Relaxed structures from a DFT study of Cu substituting for Al at the metastable form of the coincidence interface of Al-terminated θ-CuAl2(001) with Ta-terminated WC-type TaN(0001)

They can include metastable forms and reference structures, such as a clean host or a free molecule. Learned potentials proposed many of the starting structures, and made any amorphous part.

A slab (Al61Cu32N45Ta60), relaxed in r2SCAN with the first 48 atoms held:
198
Lattice="6.0007 6.0007 0 -12.0015 6.0007 0 0 0 35.87" pbc="T T F"
N 1.967 2.003 13.746
N -9.244 5.205 13.701
N -1.64 5.608 13.749
N 5.959 5.995 13.748
N -4.458 6.418 13.737
N -7.236 7.208 13.728
N -5.248 9.198 13.729
N -0.849 2.811 13.8
N -3.647 3.6 13.75
N 3.955 4.006 13.758
N -6.449 4.395 13.77
N 1.171 4.793 13.791
N 3.167 6.791 13.792
N 0.359 7.603 13.777
N -2.434 8.411 13.771
Ta -2.058 4.021 15.233
Ta -4.83 4.807 15.187
Ta -7.667 5.622 15.172
Ta -0.032 5.969 15.22
Ta -10.415 6.375 15.155
Ta -2.847 6.792 15.186
Ta 1.994 7.993 15.224
Ta -8.406 8.381 15.191
Ta -3.663 9.628 15.174
Ta -6.42 10.367 15.196
Ta -1.217 1.165 15.271
Ta 0.796 3.179 15.269
Ta 2.786 5.175 15.32
Ta -5.641 7.603 15.251
Ta -0.816 8.777 15.311
Cu -6.507 4.689 17.241
Cu -2.725 8.471 17.238
Cu -9.609 7.434 17.337
Cu -5.468 11.582 17.341
Cu -2.266 2.542 17.418
Cu -0.575 4.23 17.422
Al -4.4 3.554 17.631
Al -8.997 4.958 17.6
Al -4.42 6.395 17.588
Al -1.588 6.365 17.612
Al 1.157 6.792 17.597
Al -7.696 9.639 17.56
Al -7.13 7.01 17.697
Al -5.054 9.099 17.7
Al 0.059 1.906 17.804
Al 1.781 4.058 17.799
Al 3.898 6.176 17.794
Al -0.806 8.773 18.719
Ta -1.244 1.205 6.514
Ta 0.756 3.206 6.514
Ta -2.042 4.003 6.514
Ta -4.841 4.802 6.507
Ta 2.757 5.206 6.514
Ta -7.642 5.603 6.5
Ta -0.041 6.003 6.515
Ta -10.445 6.406 6.503
Ta -2.84 6.802 6.507
Ta -5.642 7.604 6.5
Ta 1.959 8.003 6.515
Ta -8.445 8.406 6.504
Ta -0.84 8.802 6.508
Ta -3.642 9.604 6.5
Ta -6.445 10.406 6.504
N 1.955 2.007 7.98
N -0.843 2.805 7.99
N -3.642 3.603 7.987
N 3.955 4.007 7.981
N -6.442 4.402 7.979
N 1.157 4.805 7.99
N -9.245 5.205 7.973
N -1.641 5.603 7.987
N 5.955 6.007 7.98
N -4.442 6.403 7.978
N 3.157 6.805 7.99
N -7.245 7.206 7.973
N 0.359 7.604 7.988
N -2.441 8.404 7.979
N -5.245 9.206 7.974
Ta -1.239 1.2 9.416
Ta 0.762 3.2 9.416
Ta -2.037 3.998 9.415
Ta -4.837 4.797 9.406
Ta 2.762 5.2 9.417
Ta -7.637 5.598 9.396
Ta -0.036 5.998 9.416
Ta -10.44 6.4 9.399
Ta -2.836 6.798 9.405
Ta -5.637 7.599 9.397
Ta 1.964 7.998 9.416
Ta -8.439 8.401 9.401
Ta -0.836 8.798 9.41
Ta -3.637 9.599 9.396
Ta -6.439 10.401 9.402
N -9.241 5.202 10.846
N 1.957 2.007 10.859
N -0.841 2.802 10.879
N -3.64 3.599 10.87
N 3.957 4.005 10.863
N -6.441 4.398 10.861
N 1.161 4.802 10.88
N -1.638 5.602 10.87
N 5.955 6.005 10.86
N -4.441 6.402 10.858
N 3.16 6.801 10.881
N -7.241 7.203 10.851
N 0.36 7.602 10.875
N -2.436 8.402 10.861
N -5.242 9.202 10.851
Ta -1.239 1.201 12.338
Ta 0.761 3.2 12.336
Ta -2.037 3.999 12.325
Ta -4.84 4.797 12.311
Ta 2.763 5.2 12.34
Ta -7.637 5.597 12.295
Ta -0.035 6 12.329
Ta -10.441 6.402 12.293
Ta -2.836 6.801 12.311
Ta -5.639 7.6 12.303
Ta 1.962 7.997 12.33
Ta -8.439 8.402 12.305
Ta -0.837 8.799 12.333
Ta -3.636 9.598 12.295
Ta -6.441 10.401 12.306
Cu -3.439 1.899 19.335
Cu -8.817 8.331 19.335
Cu -6.388 10.778 19.314
Cu -5.935 5.178 19.446
Cu 0.03 5.398 19.356
Cu -3.211 7.901 19.446
Al -1.929 3.875 19.85
Al -10.269 6.225 19.893
Al -1.141 1.065 20.356
Al 0.888 3.113 20.384
Al -8.301 4.269 20.609
Al -5.149 9.048 20.625
Al -5.156 3.079 20.745
Al 3.762 4.201 20.732
Al -3.878 5.844 20.712
Al 1.913 6.039 20.73
Al -7.063 7.109 20.658
Al -1.123 7.134 20.757
Cu -3.06 2.148 21.679
Cu -0.176 5.059 21.724
Cu -9.179 8.036 21.677
Cu -6.063 11.157 21.657
Cu -6.137 5.094 21.827
Cu -3.153 8.101 21.819
Al 0.825 1.159 22.896
Al -1.06 3.045 22.905
Al 1.878 4.117 22.944
Al 3.857 6.074 22.919
Al -7.058 9.03 22.901
Al -4.061 10.194 22.938
Al -4.053 4.173 23.004
Al -8.177 6.038 23.002
Al -2.196 6.052 23.036
Al -5.17 7.089 23
Al 0.793 7.16 22.962
Al -1.139 9.091 23.014
Cu -3.094 2.084 24.088
Cu -9.139 8.098 24.099
Cu -6.125 11.138 24.076
Cu -0.149 5.106 24.161
Cu -3.165 8.098 24.234
Cu -6.148 5.082 24.297
Al -5.239 9.113 25.14
Al -5.119 2.991 25.161
Al -2.143 4.128 25.25
Al 3.836 4.132 25.175
Al 1.897 6.056 25.207
Al -1.059 1.152 25.299
Al 0.834 3.066 25.311
Al -10.061 6.072 25.271
Al -7.107 7.146 25.27
Al -1.137 7.155 25.32
Al -4.109 6.001 25.415
Al -2.233 10.108 25.444
Cu -3.175 2.01 26.614
Cu -8.99 8.118 26.631
Cu -3.498 8.113 26.639
Cu -6.163 11.039 26.567
Cu -0.149 5.27 26.738
Cu -6.101 4.645 26.826
Al -3.668 4.173 27.484
Al 0.355 7.89 27.486
Al 0.902 1.121 27.589
Al -1.03 3.035 27.558
Al -8.042 6.038 27.598
Al -6.18 8.561 27.566
Cu 1.394 3.599 27.732
Al -4.129 10.41 27.722
Al -2.169 6.392 27.838
Cu 4.439 6.602 27.778
Al 3.833 4.168 27.913
Al 2.024 5.984 27.941
Al -1.751 9.275 28.148
Al -4.938 6.329 28.163
Al -3.84 8.299 29.368

A slab (Al61Cu32N45Ta60), relaxed in r2SCAN with the first 48 atoms held:
198
Lattice="6.0007 6.0007 0 -12.0015 6.0007 0 0 0 35.87" pbc="T T F"
N 1.967 2.003 13.746
N -9.244 5.205 13.701
N -1.64 5.608 13.749
N 5.959 5.995 13.748
N -4.458 6.418 13.737
N -7.236 7.208 13.728
N -5.248 9.198 13.729
N -0.849 2.811 13.8
N -3.647 3.6 13.75
N 3.955 4.006 13.758
N -6.449 4.395 13.77
N 1.171 4.793 13.791
N 3.167 6.791 13.792
N 0.359 7.603 13.777
N -2.434 8.411 13.771
Ta -2.058 4.021 15.233
Ta -4.83 4.807 15.187
Ta -7.667 5.622 15.172
Ta -0.032 5.969 15.22
Ta -10.415 6.375 15.155
Ta -2.847 6.792 15.186
Ta 1.994 7.993 15.224
Ta -8.406 8.381 15.191
Ta -3.663 9.628 15.174
Ta -6.42 10.367 15.196
Ta -1.217 1.165 15.271
Ta 0.796 3.179 15.269
Ta 2.786 5.175 15.32
Ta -5.641 7.603 15.251
Ta -0.816 8.777 15.311
Cu -6.507 4.689 17.241
Cu -2.725 8.471 17.238
Cu -9.609 7.434 17.337
Cu -5.468 11.582 17.341
Cu -2.266 2.542 17.418
Cu -0.575 4.23 17.422
Al -4.4 3.554 17.631
Al -8.997 4.958 17.6
Al -4.42 6.395 17.588
Al -1.588 6.365 17.612
Al 1.157 6.792 17.597
Al -7.696 9.639 17.56
Al -7.13 7.01 17.697
Al -5.054 9.099 17.7
Al 0.059 1.906 17.804
Al 1.781 4.058 17.799
Al 3.898 6.176 17.794
Al -0.806 8.773 18.719
Ta -1.244 1.205 6.514
Ta 0.756 3.206 6.513
Ta -2.042 4.003 6.514
Ta -4.841 4.802 6.507
Ta 2.757 5.206 6.514
Ta -7.642 5.603 6.5
Ta -0.041 6.003 6.515
Ta -10.445 6.406 6.503
Ta -2.84 6.802 6.507
Ta -5.642 7.604 6.5
Ta 1.959 8.003 6.515
Ta -8.445 8.406 6.504
Ta -0.84 8.802 6.508
Ta -3.642 9.604 6.5
Ta -6.445 10.406 6.504
N 1.955 2.007 7.98
N -0.843 2.805 7.989
N -3.642 3.603 7.987
N 3.955 4.007 7.981
N -6.442 4.402 7.979
N 1.157 4.805 7.99
N -9.245 5.205 7.973
N -1.641 5.603 7.987
N 5.955 6.007 7.98
N -4.442 6.403 7.978
N 3.157 6.805 7.99
N -7.245 7.206 7.973
N 0.358 7.604 7.988
N -2.441 8.404 7.979
N -5.245 9.206 7.973
Ta -1.239 1.199 9.416
Ta 0.762 3.2 9.415
Ta -2.037 3.998 9.415
Ta -4.837 4.797 9.405
Ta 2.762 5.2 9.417
Ta -7.637 5.598 9.396
Ta -0.036 5.998 9.416
Ta -10.44 6.4 9.399
Ta -2.836 6.798 9.405
Ta -5.637 7.599 9.397
Ta 1.964 7.998 9.416
Ta -8.439 8.401 9.401
Ta -0.836 8.798 9.409
Ta -3.637 9.599 9.396
Ta -6.439 10.401 9.402
N -9.241 5.201 10.846
N 1.957 2.007 10.859
N -0.841 2.802 10.879
N -3.64 3.599 10.87
N 3.957 4.005 10.863
N -6.441 4.398 10.861
N 1.161 4.802 10.88
N -1.638 5.602 10.87
N 5.955 6.005 10.86
N -4.441 6.402 10.858
N 3.16 6.801 10.881
N -7.241 7.203 10.851
N 0.36 7.602 10.875
N -2.437 8.402 10.861
N -5.242 9.202 10.851
Ta -1.239 1.2 12.337
Ta 0.761 3.2 12.336
Ta -2.037 3.998 12.325
Ta -4.84 4.798 12.311
Ta 2.763 5.199 12.34
Ta -7.637 5.597 12.295
Ta -0.035 6 12.329
Ta -10.441 6.402 12.293
Ta -2.837 6.801 12.311
Ta -5.639 7.6 12.303
Ta 1.962 7.997 12.33
Ta -8.439 8.402 12.305
Ta -0.837 8.799 12.333
Ta -3.636 9.598 12.295
Ta -6.441 10.4 12.306
Cu -3.445 1.904 19.344
Cu -8.827 8.343 19.334
Cu -6.39 10.779 19.315
Cu -5.936 5.193 19.444
Cu 0.045 5.395 19.352
Cu -3.213 7.89 19.44
Al -1.925 3.877 19.825
Al -10.271 6.231 19.88
Al -1.155 1.07 20.361
Al 0.884 3.116 20.379
Al -8.303 4.29 20.592
Al -7.074 7.127 20.646
Al -5.143 9.059 20.623
Al 3.758 4.209 20.736
Al -3.856 5.823 20.706
Al 1.906 6.049 20.746
Al -1.119 7.124 20.741
Al -5.167 3.087 20.752
Cu -3.08 2.159 21.697
Cu -0.189 5.051 21.716
Cu -9.193 8.037 21.672
Cu -6.068 11.164 21.659
Cu -6.127 5.115 21.817
Cu -3.141 8.111 21.799
Al 0.806 1.161 22.898
Al -1.089 3.058 22.934
Al 1.871 4.13 22.934
Al 3.863 6.097 22.922
Al -7.065 9.042 22.917
Al -4.07 10.186 22.934
Al -4.07 4.178 23.04
Al -8.183 6.047 22.987
Al -2.197 6.046 23.027
Al -5.155 7.12 22.974
Al 0.784 7.175 22.983
Al -1.118 9.109 22.99
Cu -3.125 2.104 24.119
Cu -9.143 8.115 24.078
Cu -6.13 11.113 24.087
Cu -6.133 5.123 24.248
Cu -0.156 5.107 24.157
Cu -3.143 8.121 24.189
Al 3.796 4.164 25.219
Al -10.063 6.047 25.231
Al 1.876 6.073 25.211
Al -5.204 9.051 25.183
Al -1.085 1.134 25.288
Al 0.776 3.049 25.278
Al -5.18 3.051 25.272
Al -2.18 4.156 25.293
Al -1.109 7.15 25.292
Al -7.129 7.166 25.298
Al -8.159 4.16 25.412
Al -4.097 6.072 25.447
Cu -9.157 8.15 26.539
Cu -6.101 10.953 26.539
Cu -3.204 8.149 26.576
Cu -3.212 1.998 26.653
Cu -6.131 5.117 26.73
Cu -0.045 5.127 26.763
Al -1.14 2.963 27.549
Al 0.337 7.645 27.522
Al -3.951 4.094 27.555
Al -8.203 6.143 27.578
Al -11.063 6.918 27.616
Al -2.11 6.143 27.693
Cu 4.496 6.501 27.719
Al -5.92 8.247 27.678
Al -4.04 10.301 27.685
Al 2.204 5.916 27.934
Al -7.92 9.966 27.941
Al 1.404 3.476 27.979
Cu -4.463 6.359 28.058
Al -1.485 9.449 28.06
Al -3.489 8.209 29.235

A slab (Al61Cu32N45Ta60), relaxed in r2SCAN with the first 48 atoms held:
198
Lattice="6.0007 6.0007 0 -12.0015 6.0007 0 0 0 35.87" pbc="T T F"
N 1.967 2.003 13.746
N -9.244 5.205 13.701
N -1.64 5.608 13.749
N 5.959 5.995 13.748
N -4.458 6.418 13.737
N -7.236 7.208 13.728
N -5.248 9.198 13.729
N -0.849 2.811 13.8
N -3.647 3.6 13.75
N 3.955 4.006 13.758
N -6.449 4.395 13.77
N 1.171 4.793 13.791
N 3.167 6.791 13.792
N 0.359 7.603 13.777
N -2.434 8.411 13.771
Ta -2.058 4.021 15.233
Ta -4.83 4.807 15.187
Ta -7.667 5.622 15.172
Ta -0.032 5.969 15.22
Ta -10.415 6.375 15.155
Ta -2.847 6.792 15.186
Ta 1.994 7.993 15.224
Ta -8.406 8.381 15.191
Ta -3.663 9.628 15.174
Ta -6.42 10.367 15.196
Ta -1.217 1.165 15.271
Ta 0.796 3.179 15.269
Ta 2.786 5.175 15.32
Ta -5.641 7.603 15.251
Ta -0.816 8.777 15.311
Cu -6.507 4.689 17.241
Cu -2.725 8.471 17.238
Cu -9.609 7.434 17.337
Cu -5.468 11.582 17.341
Cu -2.266 2.542 17.418
Cu -0.575 4.23 17.422
Al -4.4 3.554 17.631
Al -8.997 4.958 17.6
Al -4.42 6.395 17.588
Al -1.588 6.365 17.612
Al 1.157 6.792 17.597
Al -7.696 9.639 17.56
Al -7.13 7.01 17.697
Al -5.054 9.099 17.7
Al 0.059 1.906 17.804
Al 1.781 4.058 17.799
Al 3.898 6.176 17.794
Al -0.806 8.773 18.719
Ta -1.244 1.205 6.514
Ta 0.756 3.206 6.514
Ta -2.042 4.003 6.514
Ta -4.841 4.802 6.507
Ta 2.757 5.206 6.514
Ta -7.642 5.603 6.5
Ta -0.041 6.003 6.515
Ta -10.445 6.406 6.503
Ta -2.84 6.802 6.507
Ta -5.642 7.604 6.5
Ta 1.959 8.003 6.515
Ta -8.445 8.406 6.504
Ta -0.84 8.802 6.508
Ta -3.642 9.604 6.5
Ta -6.445 10.406 6.504
N 1.955 2.007 7.98
N -0.843 2.805 7.99
N -3.642 3.603 7.987
N 3.955 4.007 7.981
N -6.442 4.402 7.979
N 1.157 4.805 7.99
N -9.245 5.205 7.973
N -1.641 5.603 7.987
N 5.955 6.007 7.98
N -4.442 6.403 7.978
N 3.157 6.805 7.99
N -7.245 7.206 7.973
N 0.358 7.604 7.988
N -2.441 8.404 7.979
N -5.245 9.206 7.974
Ta -1.239 1.2 9.416
Ta 0.762 3.2 9.416
Ta -2.037 3.998 9.415
Ta -4.837 4.797 9.405
Ta 2.762 5.2 9.417
Ta -7.637 5.598 9.396
Ta -0.036 5.998 9.416
Ta -10.44 6.4 9.399
Ta -2.836 6.798 9.405
Ta -5.638 7.599 9.397
Ta 1.964 7.998 9.416
Ta -8.439 8.401 9.401
Ta -0.836 8.798 9.409
Ta -3.637 9.599 9.396
Ta -6.439 10.401 9.402
N -9.241 5.202 10.846
N 1.957 2.007 10.859
N -0.841 2.802 10.879
N -3.64 3.599 10.87
N 3.957 4.005 10.863
N -6.441 4.398 10.861
N 1.161 4.802 10.88
N -1.638 5.602 10.87
N 5.955 6.005 10.86
N -4.441 6.402 10.858
N 3.16 6.801 10.881
N -7.241 7.203 10.851
N 0.36 7.602 10.875
N -2.436 8.402 10.861
N -5.242 9.202 10.851
Ta -1.239 1.201 12.338
Ta 0.761 3.2 12.336
Ta -2.037 3.999 12.325
Ta -4.84 4.798 12.311
Ta 2.763 5.2 12.34
Ta -7.637 5.597 12.295
Ta -0.035 6 12.329
Ta -10.441 6.402 12.293
Ta -2.837 6.801 12.311
Ta -5.639 7.6 12.303
Ta 1.962 7.997 12.33
Ta -8.439 8.402 12.305
Ta -0.837 8.799 12.333
Ta -3.636 9.598 12.295
Ta -6.441 10.401 12.306
Cu -3.445 1.898 19.33
Cu -8.823 8.336 19.337
Cu -6.383 10.769 19.314
Cu -5.931 5.184 19.444
Cu 0.033 5.399 19.357
Cu -3.204 7.898 19.448
Al -1.922 3.869 19.838
Al -10.261 6.219 19.891
Al -1.139 1.057 20.348
Al 0.892 3.111 20.385
Al -8.301 4.272 20.607
Al -5.144 9.041 20.63
Al -5.158 3.082 20.745
Al 3.771 4.195 20.741
Al -3.869 5.845 20.717
Al 1.92 6.038 20.729
Al -7.072 7.112 20.655
Al -1.12 7.134 20.763
Cu -3.054 2.155 21.663
Cu -0.17 5.06 21.722
Cu -9.179 8.032 21.685
Cu -6.048 11.153 21.656
Cu -6.133 5.1 21.821
Cu -3.147 8.106 21.825
Al 0.825 1.155 22.904
Al -1.06 3.053 22.904
Al 1.882 4.112 22.944
Al 3.876 6.077 22.903
Al -7.053 9.018 22.918
Al -4.053 4.184 22.996
Al -8.178 6.038 23.004
Al -5.159 7.096 22.997
Al 0.792 7.169 22.969
Al -1.131 9.097 23.018
Al -4.058 10.177 22.956
Al -2.188 6.065 23.058
Cu -3.098 2.083 24.056
Cu -9.139 8.095 24.113
Cu -6.122 11.118 24.073
Cu -0.144 5.117 24.157
Cu -3.151 8.098 24.248
Cu -6.154 5.094 24.274
Al -5.095 3.039 25.19
Al -2.168 4.144 25.226
Al 3.834 4.123 25.191
Al 1.92 6.047 25.205
Al -5.238 9.071 25.18
Al -1.066 1.148 25.276
Al 0.796 3.058 25.282
Al -10.056 6.049 25.259
Al -7.131 7.125 25.308
Al -4.142 6.023 25.42
Al -1.085 7.18 25.361
Al -2.225 10.1 25.453
Cu -3.169 1.995 26.538
Cu -6.151 11.028 26.531
Cu -0.042 5.21 26.711
Cu -3.408 8.076 26.661
Cu -9.091 8.164 26.653
Cu -6.168 4.753 26.794
Cu -3.738 4.222 27.212
Al 0.867 1.026 27.586
Al -1.257 3.126 27.605
Al -8.175 6.027 27.581
Al -2.189 6.097 27.646
Al 0.448 8.068 27.57
Al -6.121 8.404 27.628
Cu 4.448 6.62 27.742
Al -4.175 10.328 27.741
Al 1.355 3.592 27.943
Al 3.97 4.187 27.94
Al 2.08 6.109 27.977
Al -1.744 9.303 28.163
Al -4.806 6.14 28.265
Al -3.822 8.231 29.338

A slab (Al61Cu32N45Ta60), relaxed in r2SCAN with the first 48 atoms held:
198
Lattice="6.0007 6.0007 0 -12.0015 6.0007 0 0 0 35.87" pbc="T T F"
N 1.967 2.003 13.746
N -9.244 5.205 13.701
N -1.64 5.608 13.749
N 5.959 5.995 13.748
N -4.458 6.418 13.737
N -7.236 7.208 13.728
N -5.248 9.198 13.729
N -0.849 2.811 13.8
N -3.647 3.6 13.75
N 3.955 4.006 13.758
N -6.449 4.395 13.77
N 1.171 4.793 13.791
N 3.167 6.791 13.792
N 0.359 7.603 13.777
N -2.434 8.411 13.771
Ta -2.058 4.021 15.233
Ta -4.83 4.807 15.187
Ta -7.667 5.622 15.172
Ta -0.032 5.969 15.22
Ta -10.415 6.375 15.155
Ta -2.847 6.792 15.186
Ta 1.994 7.993 15.224
Ta -8.406 8.381 15.191
Ta -3.663 9.628 15.174
Ta -6.42 10.367 15.196
Ta -1.217 1.165 15.271
Ta 0.796 3.179 15.269
Ta 2.786 5.175 15.32
Ta -5.641 7.603 15.251
Ta -0.816 8.777 15.311
Cu -6.507 4.689 17.241
Cu -2.725 8.471 17.238
Cu -9.609 7.434 17.337
Cu -5.468 11.582 17.341
Cu -2.266 2.542 17.418
Cu -0.575 4.23 17.422
Al -4.4 3.554 17.631
Al -8.997 4.958 17.6
Al -4.42 6.395 17.588
Al -1.588 6.365 17.612
Al 1.157 6.792 17.597
Al -7.696 9.639 17.56
Al -7.13 7.01 17.697
Al -5.054 9.099 17.7
Al 0.059 1.906 17.804
Al 1.781 4.058 17.799
Al 3.898 6.176 17.794
Al -0.806 8.773 18.719
Ta -1.244 1.205 6.514
Ta 0.756 3.206 6.514
Ta -2.042 4.003 6.514
Ta -4.841 4.802 6.507
Ta 2.757 5.206 6.514
Ta -7.642 5.603 6.5
Ta -0.041 6.003 6.515
Ta -10.445 6.406 6.503
Ta -2.84 6.802 6.507
Ta -5.642 7.604 6.5
Ta 1.959 8.003 6.515
Ta -8.445 8.406 6.504
Ta -0.84 8.802 6.508
Ta -3.642 9.604 6.5
Ta -6.445 10.406 6.504
N 1.955 2.007 7.98
N -0.843 2.805 7.99
N -3.642 3.603 7.987
N 3.955 4.007 7.981
N -6.442 4.402 7.979
N 1.157 4.805 7.99
N -9.245 5.205 7.973
N -1.641 5.603 7.987
N 5.955 6.007 7.98
N -4.442 6.403 7.978
N 3.157 6.805 7.99
N -7.245 7.206 7.973
N 0.359 7.604 7.988
N -2.441 8.404 7.979
N -5.245 9.206 7.974
Ta -1.239 1.199 9.416
Ta 0.762 3.2 9.416
Ta -2.037 3.998 9.415
Ta -4.837 4.797 9.405
Ta 2.762 5.2 9.417
Ta -7.637 5.598 9.396
Ta -0.036 5.998 9.416
Ta -10.44 6.4 9.399
Ta -2.836 6.798 9.405
Ta -5.637 7.599 9.397
Ta 1.964 7.998 9.416
Ta -8.439 8.401 9.401
Ta -0.836 8.798 9.41
Ta -3.637 9.599 9.396
Ta -6.439 10.401 9.402
N -9.241 5.202 10.846
N 1.957 2.007 10.859
N -0.841 2.802 10.879
N -3.64 3.599 10.87
N 3.957 4.005 10.863
N -6.441 4.398 10.861
N 1.161 4.802 10.88
N -1.638 5.602 10.87
N 5.955 6.005 10.86
N -4.441 6.402 10.858
N 3.16 6.801 10.881
N -7.241 7.203 10.851
N 0.36 7.602 10.875
N -2.436 8.402 10.861
N -5.242 9.202 10.851
Ta -1.239 1.201 12.338
Ta 0.761 3.2 12.336
Ta -2.037 3.999 12.325
Ta -4.84 4.797 12.311
Ta 2.763 5.2 12.34
Ta -7.637 5.597 12.295
Ta -0.035 6 12.329
Ta -10.441 6.402 12.293
Ta -2.836 6.801 12.311
Ta -5.639 7.6 12.303
Ta 1.962 7.997 12.33
Ta -8.439 8.402 12.305
Ta -0.837 8.799 12.333
Ta -3.636 9.598 12.295
Ta -6.441 10.401 12.306
Cu -3.442 1.902 19.34
Cu -8.823 8.34 19.334
Cu -6.386 10.781 19.317
Cu -5.931 5.188 19.442
Cu 0.042 5.398 19.35
Cu -3.216 7.886 19.439
Al -1.916 3.87 19.843
Al -10.27 6.23 19.893
Al -1.149 1.065 20.363
Al 0.89 3.115 20.382
Al -8.303 4.278 20.595
Al -7.072 7.121 20.648
Al -5.147 9.057 20.625
Al -5.165 3.085 20.745
Al 3.764 4.207 20.735
Al -3.86 5.823 20.715
Al 1.912 6.042 20.739
Al -1.121 7.131 20.746
Cu -3.075 2.153 21.69
Cu -0.19 5.054 21.711
Cu -9.181 8.042 21.678
Cu -6.067 11.16 21.667
Cu -6.14 5.108 21.814
Cu -3.15 8.113 21.801
Al 0.825 1.157 22.894
Al -1.074 3.045 22.906
Al 1.878 4.131 22.934
Al 3.858 6.087 22.928
Al -7.072 9.053 22.924
Al -4.068 10.195 22.941
Al -4.081 4.17 23.029
Al -8.183 6.058 22.999
Al -2.207 6.055 23.028
Al -5.176 7.121 22.967
Al 0.782 7.172 22.963
Al -1.127 9.093 22.995
Cu -3.117 2.104 24.1
Cu -0.168 5.104 24.14
Cu -9.136 8.119 24.098
Cu -6.133 11.132 24.101
Cu -6.146 5.109 24.248
Cu -3.163 8.109 24.204
Al 3.799 4.173 25.227
Al 1.852 6.089 25.206
Al -5.222 9.078 25.161
Al -1.078 1.143 25.295
Al -5.182 3.022 25.26
Al 0.804 3.05 25.267
Al -2.18 4.151 25.272
Al -10.053 6.072 25.253
Al -7.118 7.151 25.314
Al -1.126 7.166 25.315
Al -8.206 4.135 25.412
Al -4.11 6.037 25.407
Cu -3.174 2.018 26.598
Cu -3.347 8.094 26.609
Cu -9.091 8.173 26.602
Cu -6.105 11.008 26.573
Cu -6.134 4.98 26.713
Cu -0.116 5.134 26.689
Al -3.874 4.088 27.499
Al 0.492 7.51 27.5
Al 0.928 1.023 27.596
Al -1.144 3.034 27.569
Cu 2.224 5.82 27.613
Al -8.142 6.108 27.59
Al -6.095 8.548 27.61
Al -2.143 6.193 27.715
Cu 4.498 6.617 27.747
Al -4.023 10.341 27.7
Al 1.398 3.613 27.942
Al -1.455 9.199 27.94
Al 3.971 4.193 27.997
Al -4.806 6.368 28.228
Al -3.555 8.306 29.316
